Relaxed structures from a DFT study of the (30-31)[1-210] symmetric tilt grain boundary in hcp Ru

They can include metastable forms and reference structures, such as a clean host or a free molecule. Learned potentials proposed many of the starting structures, and made any amorphous part.

One form of the boundary (Ru64), relaxed in r2SCAN:
64
Lattice="2.7041 0 0 -1.352 12.9997 0 0 0 25.0916" pbc="T T T"
Ru 0.676 4.09 0.208
Ru 0.676 10.67 0.579
Ru -0.676 12.886 0.91
Ru 0.676 6.456 1.389
Ru -0.676 8.69 1.759
Ru 0.676 2.262 2.03
Ru 2.028 4.532 2.523
Ru -0.676 11.093 2.871
Ru 2.028 0.311 3.231
Ru -0.676 6.845 3.795
Ru 0.676 9.093 3.987
Ru 2.028 2.647 4.209
Ru 0.676 4.807 5.079
Ru 0.676 11.602 5.173
Ru 0.676 0.833 5.615
Ru 0.676 7.361 6.052
Ru -0.676 9.644 6.152
Ru 2.028 2.94 6.609
Ru 2.028 5.522 7.308
Ru -0.676 11.913 7.589
Ru 0.676 9.726 8.25
Ru 2.028 0.953 8.738
Ru 0.676 3.315 8.676
Ru 0.676 7.277 9.141
Ru 2.028 5.171 9.821
Ru 0.676 11.562 9.97
Ru -0.676 9.273 10.448
Ru 2.028 2.764 10.857
Ru 0.676 0.536 11.063
Ru -0.676 6.966 11.615
Ru 0.676 4.733 12.033
Ru -0.676 11.179 12.275
Ru 0.676 8.91 12.754
Ru 0.676 2.33 13.125
Ru 2.028 0.114 13.456
Ru 0.676 6.543 13.935
Ru 2.028 4.31 14.305
Ru 0.676 10.738 14.576
Ru -0.676 8.468 15.068
Ru 2.028 1.907 15.417
Ru -0.676 12.689 15.777
Ru 2.028 6.155 16.341
Ru 0.676 3.906 16.532
Ru -0.676 10.353 16.755
Ru 0.676 8.193 17.625
Ru 0.676 1.398 17.719
Ru 0.676 12.167 18.161
Ru 0.676 5.639 18.598
Ru 2.028 3.356 18.698
Ru -0.676 10.06 19.155
Ru -0.676 7.478 19.853
Ru 2.028 1.086 20.135
Ru 0.676 3.274 20.795
Ru 0.676 9.684 21.221
Ru -0.676 12.047 21.284
Ru 0.676 5.723 21.687
Ru -0.676 7.829 22.367
Ru 0.676 1.437 22.515
Ru 2.028 3.726 22.994
Ru -0.676 10.236 23.403
Ru 0.676 12.464 23.609
Ru 2.028 6.034 24.161
Ru 0.676 8.267 24.579
Ru 2.028 1.82 24.82

One form of the boundary (Ru64), relaxed in r2SCAN:
64
Lattice="2.7041 0 0 -1.352 12.9997 0 0 0 25.1453" pbc="T T T"
Ru 0 6.149 0.005
Ru 0 12.711 0.384
Ru 0 1.967 0.815
Ru 0 8.518 1.115
Ru 1.352 10.779 1.552
Ru 0 4.348 1.992
Ru 1.352 6.576 2.333
Ru 0 0.106 2.764
Ru 1.352 2.383 3.075
Ru 1.352 8.936 3.29
Ru 0 11.078 4.062
Ru 1.352 4.809 4.318
Ru 0 7.112 4.627
Ru 1.352 0.608 4.941
Ru 0 2.754 5.4
Ru 1.352 9.23 5.718
Ru 1.352 11.867 6.311
Ru 0 5.66 6.727
Ru 1.352 3.519 7.374
Ru 1.352 0.865 7.579
Ru 0 9.993 7.758
Ru 1.352 7.649 7.932
Ru 1.352 11.973 8.85
Ru 1.352 5.291 9.114
Ru 0 2.997 9.495
Ru 1.352 9.514 9.947
Ru 0 7.277 10.219
Ru 0 0.711 10.714
Ru 0 11.465 11.092
Ru 0 4.899 11.388
Ru 1.352 2.661 11.839
Ru 0 9.078 12.239
Ru 1.352 6.851 12.578
Ru 1.352 0.288 12.957
Ru 1.352 11.033 13.388
Ru 1.352 4.482 13.688
Ru 0 2.221 14.125
Ru 1.352 8.652 14.565
Ru 0 6.424 14.906
Ru 1.352 12.894 15.336
Ru 0 10.617 15.648
Ru 0 4.064 15.862
Ru 1.352 1.921 16.635
Ru 0 8.191 16.891
Ru 1.352 5.888 17.199
Ru 0 12.392 17.513
Ru 1.352 10.245 17.973
Ru 0 3.77 18.291
Ru 0 1.132 18.883
Ru 1.352 7.339 19.299
Ru 0 9.48 19.947
Ru 0 12.135 20.152
Ru 1.352 3.007 20.331
Ru 0 5.351 20.505
Ru 0 1.027 21.423
Ru 0 7.708 21.687
Ru 1.352 10.003 22.067
Ru 0 3.485 22.52
Ru 1.352 5.722 22.791
Ru 1.352 12.288 23.287
Ru 1.352 1.535 23.665
Ru 1.352 8.101 23.961
Ru 0 10.339 24.411
Ru 1.352 3.922 24.812

One form of the boundary (Ru60), relaxed in r2SCAN:
60
Lattice="2.7041 0 0 -1.352 12.9997 0 0 0 23.3806" pbc="T T T"
Ru -0.676 12.181 0.394
Ru 2.028 1.397 0.67
Ru -0.676 8.007 1.239
Ru 0.676 10.242 1.612
Ru 2.028 3.765 1.784
Ru 0.676 6.001 2.243
Ru 0.676 12.576 2.765
Ru 0.676 1.818 2.966
Ru 0.676 8.423 3.535
Ru -0.676 10.642 3.93
Ru 0.676 4.211 4.116
Ru 2.028 6.408 4.541
Ru 2.028 2.247 5.14
Ru -0.676 12.971 5.07
Ru -0.676 8.843 5.834
Ru 0.676 11.002 6.297
Ru 2.028 4.519 6.415
Ru 0.676 6.86 6.742
Ru 2.028 1.767 7.45
Ru -0.676 12.616 7.824
Ru 2.028 5.783 8.566
Ru -0.676 10.057 8.626
Ru 0.676 3.577 8.689
Ru 0.676 7.882 9.315
Ru 0.676 1.26 9.854
Ru 0.676 11.956 9.97
Ru 0.676 5.412 10.714
Ru 2.028 3.173 11.008
Ru 0.676 9.687 11.168
Ru -0.676 7.454 11.608
Ru 2.028 0.819 12.084
Ru -0.676 11.602 12.36
Ru 2.028 4.992 12.93
Ru 0.676 2.758 13.302
Ru -0.676 9.235 13.475
Ru 0.676 6.999 13.934
Ru 0.676 0.424 14.456
Ru 0.676 11.182 14.656
Ru 0.676 4.577 15.225
Ru 2.028 2.358 15.62
Ru 0.676 8.788 15.806
Ru -0.676 6.592 16.231
Ru 2.028 0.028 16.76
Ru -0.676 10.753 16.831
Ru 2.028 4.157 17.524
Ru 0.676 1.998 17.988
Ru -0.676 8.481 18.105
Ru 0.676 6.139 18.432
Ru -0.676 11.233 19.141
Ru 2.028 0.383 19.514
Ru 2.028 2.943 20.316
Ru -0.676 7.217 20.256
Ru 0.676 9.423 20.38
Ru 0.676 5.118 21.006
Ru 0.676 11.739 21.544
Ru 0.676 1.043 21.66
Ru 0.676 7.587 22.405
Ru -0.676 9.827 22.698
Ru 0.676 3.313 22.858
Ru 2.028 5.545 23.298

One form of the boundary (Ru64), relaxed in r2SCAN:
64
Lattice="2.7041 0 0 -1.352 12.9997 0 0 0 25.0754" pbc="T T T"
Ru 2.028 4.632 0.291
Ru -0.676 11.377 0.52
Ru 2.028 0.649 0.837
Ru -0.676 7.142 1.311
Ru 0.676 9.355 1.542
Ru 0.676 2.664 1.981
Ru 0.676 5.233 2.515
Ru 0.676 12.146 2.924
Ru 0.676 7.693 3.617
Ru -0.676 9.991 3.615
Ru 2.028 3.489 3.993
Ru 0.676 1.127 4.15
Ru 2.028 5.884 4.862
Ru -0.676 11.798 5.333
Ru 0.676 9.56 5.742
Ru 0.676 3.004 6.132
Ru 2.028 0.782 6.437
Ru 0.676 7.119 6.808
Ru 2.028 4.927 7.314
Ru 0.676 11.391 7.621
Ru -0.676 9.099 8.009
Ru 2.028 2.547 8.447
Ru 0.676 0.329 8.791
Ru -0.676 6.754 9.175
Ru 0.676 4.52 9.569
Ru -0.676 10.929 9.886
Ru 0.676 8.683 10.31
Ru 0.676 2.129 10.747
Ru 0.676 12.884 11.083
Ru 0.676 6.372 11.532
Ru 2.028 4.111 11.85
Ru 0.676 10.514 12.07
Ru -0.676 8.367 12.829
Ru 2.028 1.622 13.058
Ru -0.676 12.351 13.375
Ru 2.028 5.858 13.848
Ru 0.676 3.644 14.08
Ru 0.676 10.335 14.519
Ru 0.676 7.766 15.052
Ru 0.676 0.853 15.462
Ru 2.028 3.008 16.153
Ru 0.676 5.306 16.155
Ru -0.676 9.51 16.53
Ru 0.676 11.873 16.687
Ru -0.676 7.115 17.4
Ru 2.028 1.202 17.871
Ru 0.676 3.44 18.28
Ru 0.676 9.995 18.67
Ru -0.676 12.218 18.975
Ru 0.676 5.88 19.345
Ru -0.676 8.073 19.852
Ru 0.676 1.609 20.159
Ru 2.028 3.901 20.547
Ru -0.676 10.453 20.984
Ru 0.676 12.671 21.328
Ru 2.028 6.245 21.713
Ru 0.676 8.48 22.106
Ru 2.028 2.071 22.423
Ru 0.676 4.317 22.848
Ru 0.676 10.87 23.285
Ru 0.676 0.115 23.621
Ru 0.676 6.627 24.07
Ru -0.676 8.888 24.387
Ru 0.676 2.485 24.608

The cleaved cell (Ru60, net moment 1.1 μB), relaxed in r2SCAN:
60
Lattice="2.7041 0 0 -1.352 12.9997 0 0 0 36.3806" pbc="T T F"
Ru 2.03 1.679 6.881
Ru -0.674 12.486 7.268
Ru 2.03 5.833 7.64
Ru 0.678 3.618 7.955
Ru -0.674 10.048 8.325
Ru 0.678 7.846 8.653
Ru 0.678 1.233 9.089
Ru 0.678 12.027 9.449
Ru 0.678 5.45 9.818
Ru 2.03 3.205 10.235
Ru 0.678 9.659 10.554
Ru -0.674 7.409 10.927
Ru 2.03 0.837 11.413
Ru -0.674 11.609 11.748
Ru 2.03 5.012 12.15
Ru 0.678 2.778 12.568
Ru -0.674 9.212 12.855
Ru 0.678 6.975 13.244
Ru 0.678 0.423 13.765
Ru 0.678 11.175 14.019
Ru 0.678 4.582 14.487
Ru 2.03 2.364 14.9
Ru 0.678 8.776 15.151
Ru -0.674 6.57 15.544
Ru 2.03 0.031 16.07
Ru -0.674 10.746 16.184
Ru 2.03 4.153 16.798
Ru 0.678 2.001 17.283
Ru -0.674 8.457 17.431
Ru 0.678 6.116 17.746
Ru -0.674 11.236 18.483
Ru 2.03 0.398 18.828
Ru 2.03 2.949 19.641
Ru -0.674 7.2 19.576
Ru 0.678 9.408 19.702
Ru 0.678 5.117 20.351
Ru 0.678 11.746 20.85
Ru 0.678 1.056 20.986
Ru 0.678 7.588 21.717
Ru -0.674 9.826 22.005
Ru 0.678 3.319 22.208
Ru 2.03 5.553 22.636
Ru -0.674 12.202 23.079
Ru 2.03 1.412 23.401
Ru -0.674 8.001 23.938
Ru 0.678 10.248 24.28
Ru 2.03 3.776 24.527
Ru 0.678 6.011 24.974
Ru 0.678 12.609 25.434
Ru 0.678 1.851 25.733
Ru 0.678 8.418 26.214
Ru -0.674 10.667 26.605
Ru 0.678 4.215 26.875
Ru 2.03 6.424 27.302
Ru 0.678 0.06 27.693
Ru 2.03 2.245 27.98
Ru -0.674 8.821 28.484
Ru 0.678 11.051 28.766
Ru 2.03 4.641 29.07
Ru 0.678 6.838 29.499
